Relaxed structures: AgMg(110) on Al-ended Ti2AlN(0001) (211 MAX structure)

The metal film is strained to fit the substrate, and the learned potential PET-MAD placed it. DFT then relaxed the substrate's upper half and the film's two nearest planes, with the rest of the film rigid.

The strained film alone (20 Ag and 20 Mg atoms), relaxed in r2SCAN+rVV10:
40
Lattice="5.9419 5.1458 0 -8.9128 5.1458 0 0 0 31.8194" pbc="T T F"
Ag -4.536 4.22 18.894
Mg -0.077 6.911 18.946
Mg -7.424 4.454 19.043
Mg -5.806 7.116 18.99
Mg 3.145 6.584 19.072
Mg -1.538 4.194 19.163
Ag -2.934 6.693 19.198
Ag 0.118 1.829 19.345
Ag 4.716 4.237 19.29
Ag 1.412 4.429 19.266
Mg -4.153 4.554 21.539
Mg -0.11 0.347 21.647
Ag -2.088 2.511 21.584
Ag 3.146 4.488 21.593
Ag -1.485 5.663 21.577
Ag -6.396 6.492 21.629
Mg 1.23 6.562 21.649
Mg -3.676 7.636 21.627
Ag -0.867 8.573 21.597
Mg 0.51 3.479 21.662
Ag 0.311 1.935 23.971
Ag -4.442 2.964 23.971
Mg 2.985 2.964 23.971
Mg -1.769 3.993 23.971
Mg -6.522 5.022 23.971
Ag 0.905 5.022 23.971
Ag -3.848 6.051 23.971
Mg 3.579 6.051 23.971
Mg -1.174 7.08 23.971
Ag -3.254 9.139 23.971
Mg 0.014 0.391 26.295
Ag -2.066 2.449 26.295
Mg 0.608 3.478 26.295
Mg -4.145 4.507 26.295
Ag 3.282 4.507 26.295
Ag -1.471 5.537 26.295
Ag -6.225 6.566 26.295
Mg 1.202 6.566 26.295
Mg -3.551 7.595 26.295
Ag -0.877 8.624 26.295

The substrate's slab alone (20 Al, 20 N and 40 Ti atoms), relaxed in r2SCAN+rVV10:
80
Lattice="5.9419 5.1458 0 -8.9128 5.1458 0 0 0 31.8194" pbc="T T F"
Ti -2.973 1.717 5.5
Ti -0.002 1.717 5.5
Ti -7.429 4.29 5.5
Ti -4.458 4.29 5.5
Ti -1.487 4.29 5.5
Ti 1.484 4.29 5.5
Ti 4.455 4.29 5.5
Ti -5.944 6.863 5.5
Ti -2.973 6.863 5.5
Ti -0.002 6.863 5.5
N -0.002 0.002 6.629
N -4.459 2.575 6.629
N -1.488 2.575 6.629
N 1.483 2.575 6.629
N -5.944 5.148 6.629
N -2.973 5.148 6.629
N -0.002 5.148 6.629
N 2.969 5.148 6.629
N -4.459 7.721 6.629
N -1.488 7.721 6.629
Ti -1.487 0.859 7.791
Ti -5.944 3.432 7.791
Ti -2.973 3.432 7.791
Ti -0.002 3.432 7.791
Ti 2.969 3.432 7.791
Ti -7.429 6.005 7.791
Ti -4.458 6.005 7.791
Ti -1.487 6.005 7.791
Ti 1.484 6.005 7.791
Ti -2.973 8.578 7.791
Al -2.971 1.715 10.035
Al 0 1.715 10.035
Al -7.427 4.288 10.035
Al -4.456 4.288 10.035
Al -1.485 4.288 10.035
Al 1.486 4.288 10.035
Al 4.456 4.288 10.035
Al -5.942 6.861 10.035
Al -2.971 6.861 10.035
Al 0 6.861 10.035
Ti -1.486 0.858 12.27
Ti -5.942 3.43 12.27
Ti -2.971 3.43 12.27
Ti 0 3.431 12.27
Ti 2.971 3.431 12.27
Ti -7.427 6.003 12.27
Ti -4.456 6.003 12.27
Ti -1.485 6.003 12.27
Ti 1.485 6.003 12.27
Ti -2.971 8.576 12.27
N 0 0 13.432
N -4.456 2.573 13.432
N -1.485 2.573 13.432
N 1.486 2.573 13.432
N -5.942 5.146 13.432
N -2.971 5.146 13.432
N 0 5.146 13.432
N 2.971 5.146 13.432
N -4.456 7.719 13.432
N -1.485 7.719 13.432
Ti -2.971 1.715 14.613
Ti 0 1.715 14.613
Ti -7.427 4.288 14.613
Ti -4.456 4.288 14.613
Ti -1.485 4.288 14.613
Ti 1.486 4.288 14.613
Ti 4.456 4.288 14.613
Ti -5.942 6.861 14.613
Ti -2.971 6.861 14.613
Ti 0 6.861 14.613
Al -1.485 0.858 16.838
Al -5.942 3.431 16.838
Al -2.971 3.431 16.838
Al 0 3.431 16.838
Al 2.971 3.431 16.838
Al -7.427 6.003 16.838
Al -4.456 6.003 16.838
Al -1.485 6.003 16.838
Al 1.486 6.004 16.838
Al -2.971 8.576 16.838

The strained film alone (20 Ag and 20 Mg atoms), relaxed in r2SCAN+rVV10:
40
Lattice="5.9419 5.1458 0 -8.9128 5.1458 0 0 0 31.8194" pbc="T T F"
Mg 3.058 2.871 18.924
Mg -1.695 3.9 18.924
Mg -6.449 4.929 18.924
Mg 3.652 5.958 18.924
Mg -1.101 6.987 18.924
Ag 0.385 1.842 19.063
Ag -4.369 2.871 19.063
Ag 0.979 4.929 19.063
Ag -3.774 5.958 19.063
Ag -3.18 9.046 19.063
Ag -1.985 2.354 21.317
Ag 3.363 4.412 21.317
Ag -1.391 5.442 21.317
Ag -6.144 6.471 21.317
Ag -0.797 8.529 21.317
Mg 0.096 0.296 21.371
Mg 0.69 3.383 21.371
Mg -4.064 4.412 21.371
Mg 1.284 6.471 21.371
Mg -3.469 7.5 21.371
Ag 0.393 1.84 23.73
Ag -4.36 2.869 23.73
Mg 3.067 2.869 23.73
Mg -1.686 3.898 23.73
Mg -6.44 4.927 23.73
Ag 0.987 4.927 23.73
Ag -3.766 5.956 23.73
Mg 3.661 5.956 23.73
Mg -1.092 6.985 23.73
Ag -3.172 9.044 23.73
Mg 0.096 0.296 26.055
Ag -1.984 2.354 26.055
Mg 0.69 3.383 26.055
Mg -4.063 4.412 26.055
Ag 3.364 4.413 26.055
Ag -1.389 5.442 26.055
Ag -6.143 6.471 26.055
Mg 1.285 6.471 26.055
Mg -3.469 7.5 26.055
Ag -0.795 8.529 26.055
